Relaxed point defects in Y3BiS6 (P21/m)

Each is one defect in a periodic cell, named by the atoms that it adds and removes. Nearby atoms may have rearranged, and its site needn't be the most stable one. Unless it was free, the lattice is the bulk crystal's, which may come from another functional.

One S vacancy (Bi6S35Y18, charge -1, atomic moments summing to 0.7 μB), loosely relaxed in r2SCAN:
59
Lattice="-11.1577 0 0.0006 3.6914 0 -10.7337 0 -12.0373 0" pbc="T T T"
S 2.314 -5.037 -10.057
S 2.344 -9.064 -10.032
S 2.33 -0.99 -10.027
Y -0.358 -8.903 -9.863
Y -0.366 -1.044 -9.923
S -3.103 -9.035 -9.766
S -3.15 -4.97 -9.77
Y -0.423 -4.977 -9.762
S -3.101 -0.925 -9.781
Y -7.321 -7.036 -8.965
Y -7.333 -3.036 -8.97
Y -7.264 -11.053 -8.911
S -0.51 -11.013 -8.042
S -0.697 -7.011 -7.959
S -0.707 -2.93 -7.979
S -5.875 -5.04 -7.825
S -5.876 -9.038 -7.676
S -5.888 -1.052 -7.706
Bi -3.101 -11.03 -7.64
Bi -3.515 -3.028 -7.281
Bi -3.532 -7.042 -7.194
S -8.712 -7.009 -6.635
S -8.721 -3.083 -6.638
S -8.582 -11.046 -6.513
S -2.399 -0.916 -5.8
S -2.361 -9.087 -5.734
S -2.384 -5.011 -5.698
Y -7.421 -8.907 -5.376
Y -7.331 -5.046 -5.415
Y -7.437 -1.152 -5.388
Y -0.055 -11.029 -5.325
Y -0.111 -7.029 -5.317
Y -0.123 -3.063 -5.326
S -5.184 -7.016 -4.987
S -5.232 -3.154 -5.045
S 1.247 -5.037 -4.158
S 1.157 -1.042 -4.161
S 1.226 -9.02 -4.136
Bi -4.349 -0.525 -3.799
Bi -4.124 -5.003 -3.364
Bi -3.975 -9.511 -3.32
S -1.502 -10.997 -2.959
S -1.539 -3.069 -2.966
S -1.507 -6.995 -2.948
S -6.767 -9.037 -2.75
S -6.846 -5.002 -2.71
S -6.925 -0.937 -2.736
Y -0.113 -8.994 -1.765
Y -0.095 -5.021 -1.791
Y -0.178 -1.05 -1.783
Y -7.085 -10.991 -0.94
S -4.331 -10.964 -0.902
Y -7.004 -6.986 -0.873
S -4.312 -6.92 -0.891
Y -7.029 -2.987 -0.9
S -4.332 -3.048 -0.919
S -9.78 -11.053 -0.662
S -9.746 -2.985 -0.664
S -9.716 -7.04 -0.649

Y in place of one S atom (Bi6S35Y19, charge -3, atomic moments summing to 1.4 μB), loosely relaxed in r2SCAN:
60
Lattice="-11.1577 0 0.0006 3.6914 0 -10.7337 0 -12.0373 0" pbc="T T T"
S 2.221 -9.004 -10.168
S 2.314 -5.02 -10.198
S 2.223 -1.038 -10.165
S -3.098 -4.996 -9.9
Y -0.371 -5.005 -9.942
S -3.159 -8.902 -9.745
S -3.157 -1.112 -9.747
Y -0.446 -9.016 -9.622
Y -0.444 -0.995 -9.643
Y -7.543 -11.037 -8.975
Y -7.404 -7.029 -9.008
Y -7.402 -3.016 -9.005
S -0.666 -6.881 -7.997
S -5.962 -5.025 -8.015
S -0.649 -3.127 -8
S -0.636 -11.03 -7.922
S -6.067 -9.063 -7.936
S -6.076 -0.976 -7.94
Bi -3.348 -7.091 -7.484
Bi -3.313 -2.943 -7.518
S -8.801 -7.047 -6.707
S -8.799 -2.995 -6.704
S -8.755 -11.038 -6.587
Bi -4.616 -11.04 -6.222
S -2.406 -5.014 -5.793
S -2.224 -8.704 -5.681
S -2.196 -1.327 -5.682
Y -7.403 -5.018 -5.554
Y -7.415 -9.019 -5.451
S -5.514 -2.981 -5.45
Y -7.414 -1.008 -5.453
S -5.512 -7.054 -5.432
Y -0.2 -11.063 -5.345
Y -0.048 -7.038 -5.336
Y -0.045 -3.034 -5.332
S 1.218 -9.086 -4.158
S 1.284 -5.037 -4.184
S 1.226 -0.987 -4.147
Bi -4.279 -4.988 -3.811
Bi -3.706 -7.971 -3.463
Bi -3.709 -2.009 -3.504
Y -4.6 -11.015 -3.18
S -1.641 -11.038 -2.961
S -1.267 -6.97 -2.833
S -6.915 -5.009 -2.786
S -1.281 -3.087 -2.841
S -6.721 -9.212 -2.722
S -6.717 -0.786 -2.726
Y -0.085 -9.08 -1.783
Y -0.095 -0.981 -1.785
Y 0.166 -5.019 -1.725
Y -6.972 -7.047 -0.978
Y -6.968 -2.959 -0.995
S -4.285 -7.086 -0.825
S -4.284 -2.933 -0.841
S -9.79 -11.051 -0.625
Y -7.121 -11.02 -0.635
S -4.372 -11.02 -0.607
S -9.662 -7.124 -0.643
S -9.66 -2.922 -0.638
